Relaxed crystal structures

Tl2CdF4 (I4/mmm), relaxed in r2SCAN+rVV10:
{"group": "I4/mmm", "cell": {"a": 3.897, "c": 16.457}, "sites": [["Cd", "2a", 0, 0, 0], ["F", "8g", 0, 0.5, 0.0801], ["Tl", "4e", 0, 0, 0.3286]]}

Tl3CdF5 (P4/nmm), relaxed in r2SCAN+rVV10:
{"group": "P4/nmm", "origin": 2, "cell": {"a": 3.928, "c": 21.865}, "sites": [["F", "2a", 0.75, 0.25, 0], ["Tl", "2c", 0.25, 0.25, 0.0687], ["Tl", "2c", 0.25, 0.25, 0.8142], ["F", "4f", 0.75, 0.25, 0.2539], ["Cd", "2c", 0.25, 0.25, 0.3138], ["F", "4f", 0.75, 0.25, 0.3738], ["Tl", "2c", 0.25, 0.25, 0.5581]]}

Tl3CdF5 (P4/nmm), relaxed in r2SCAN+rVV10:
{"group": "P4/nmm", "origin": 2, "cell": {"a": 3.851, "c": 22.763}, "sites": [["Tl", "2c", 0.25, 0.25, 0.0583], ["Tl", "2c", 0.25, 0.25, 0.3089], ["Tl", "2c", 0.25, 0.25, 0.5666], ["Cd", "2c", 0.25, 0.25, 0.8165], ["F", "2c", 0.25, 0.25, 0.462], ["F", "4f", 0.75, 0.25, 0.1251], ["F", "4f", 0.75, 0.25, 0.2419]]}

Tl3CdF5 (C2/m), relaxed in r2SCAN+rVV10:
{"group": "C2/m", "cell": {"a": 16.972, "b": 3.943, "c": 12.966, "beta": 127.21}, "sites": [["Cd", "4i", 0.05, 0, 0.1797], ["Tl", "4i", 0.6949, 0, 0.0792], ["Tl", "4i", 0.807, 0, 0.4269], ["Tl", "4i", 0.5752, 0, 0.6929], ["F", "4i", 0.0915, 0, 0.0317], ["F", "4i", 0.6269, 0, 0.2007], ["F", "4i", 0.5516, 0, 0.8565], ["F", "4i", 0.2035, 0, 0.3907], ["F", "4i", 0.9821, 0, 0.6726]]}

Tl2CdF4 (P-3m1), relaxed in r2SCAN+rVV10:
{"group": "P-3m1", "cell": {"a": 3.979, "c": 9.393}, "sites": [["Cd", "1a", 0, 0, 0], ["F", "2d", "1/3", "2/3", 0.0762], ["F", "2c", 0, 0, 0.2394], ["Tl", "2d", "1/3", "2/3", 0.3375]]}

Tl5BrF4 (P4), relaxed in r2SCAN+rVV10:
{"group": "P4", "cell": {"a": 7.727, "c": 3.807}, "sites": [["Br", "1a", 0, 0, 0], ["Tl", "4d", 0.3239, 0.1359, 0.5529], ["Tl", "1b", 0.5, 0.5, 0.1865], ["F", "4d", 0.603, 0.2245, 0.884]]}

TlCdF3 (I4/mcm), relaxed in r2SCAN+rVV10:
{"group": "I4/mcm", "cell": {"a": 6.112, "c": 8.876}, "sites": [["Tl", "4b", 0, 0.5, 0.25], ["Cd", "4c", 0, 0, 0], ["F", "4a", 0, 0, 0.25], ["F", "8h", 0.1978, 0.6978, 0]]}

Tl3CdF5 (P4/nmm), relaxed in r2SCAN+rVV10:
{"group": "P4/nmm", "origin": 2, "cell": {"a": 3.785, "c": 23.238}, "sites": [["F", "2a", 0.75, 0.25, 0], ["Cd", "2c", 0.25, 0.25, 0.0578], ["F", "4f", 0.75, 0.25, 0.1158], ["Tl", "2c", 0.25, 0.25, 0.8175], ["Tl", "2c", 0.25, 0.25, 0.306], ["F", "2c", 0.25, 0.25, 0.4094], ["Tl", "2c", 0.25, 0.25, 0.5616], ["F", "2c", 0.25, 0.25, 0.6649]]}
